Relaxed structures from a DFT study of gaseous Ru(iPrCp); name: (isopropylcyclopentadienyl)ruthenium

They can include metastable forms and fragments. An ion may have rearranged or come apart. Learned potentials proposed many of the starting structures.

The neutral form of Ru(iPrCp) (8 C, 11 H and 1 Ru atoms, doublet), relaxed in ωB97X-D3(BJ):
20
pbc="F F F"
Ru 1.904 -1.304 -0.186
C 1.26 0.757 -0.203
C 0.236 -0.147 0.293
C -1.147 -0.314 -0.291
C -2.034 0.884 0.077
C -1.1 -0.532 -1.805
C 0.695 -0.738 1.527
C 2.056 -0.34 1.69
C 2.396 0.606 0.638
H 1.175 1.42 -1.063
H -1.582 -1.218 0.17
H -1.635 1.812 -0.366
H -2.074 1.024 1.168
H -3.063 0.744 -0.292
H -0.478 -1.407 -2.059
H -2.11 -0.704 -2.212
H -0.674 0.344 -2.321
H 0.113 -1.383 2.186
H 2.716 -0.634 2.507
H 3.347 1.131 0.541

The cation of Ru(iPrCp) (8 C, 11 H and 1 Ru atoms, charge +1, singlet), relaxed in ωB97X-D3(BJ):
20
pbc="F F F"
Ru 1.823 -1.257 -0.172
C 1.249 0.746 -0.133
C 0.178 -0.085 0.356
C -1.181 -0.247 -0.273
C -2.033 1.002 -0.014
C -1.052 -0.561 -1.768
C 0.679 -0.784 1.51
C 2.044 -0.398 1.724
C 2.395 0.553 0.709
H 1.211 1.387 -1.014
H -1.661 -1.107 0.223
H -1.594 1.887 -0.502
H -2.123 1.213 1.063
H -3.046 0.86 -0.419
H -0.444 -1.469 -1.945
H -2.041 -0.751 -2.209
H -0.598 0.275 -2.322
H 0.12 -1.515 2.096
H 2.704 -0.773 2.507
H 3.371 1.023 0.581

The anion of Ru(iPrCp) (8 C, 11 H and 1 Ru atoms, charge -1, triplet), relaxed in ωB97X-D3(BJ):
20
pbc="F F F"
Ru 2.267 -0.032 0.731
C 0.516 -1.238 1.2
C 0.249 -0.224 0.201
C -0.82 0.835 0.334
C -0.479 2.104 -0.448
C -2.19 0.277 -0.08
C 1.014 -0.528 -0.988
C 1.878 -1.613 -0.651
C 1.561 -2.061 0.693
H 0.028 -1.321 2.173
H -0.867 1.1 1.406
H -1.221 2.899 -0.257
H 0.52 2.471 -0.166
H -0.47 1.907 -1.534
H -2.991 1.023 0.068
H -2.182 -0.008 -1.146
H -2.442 -0.623 0.503
H 0.973 -0.004 -1.942
H 2.623 -2.067 -1.306
H 2.032 -2.899 1.209
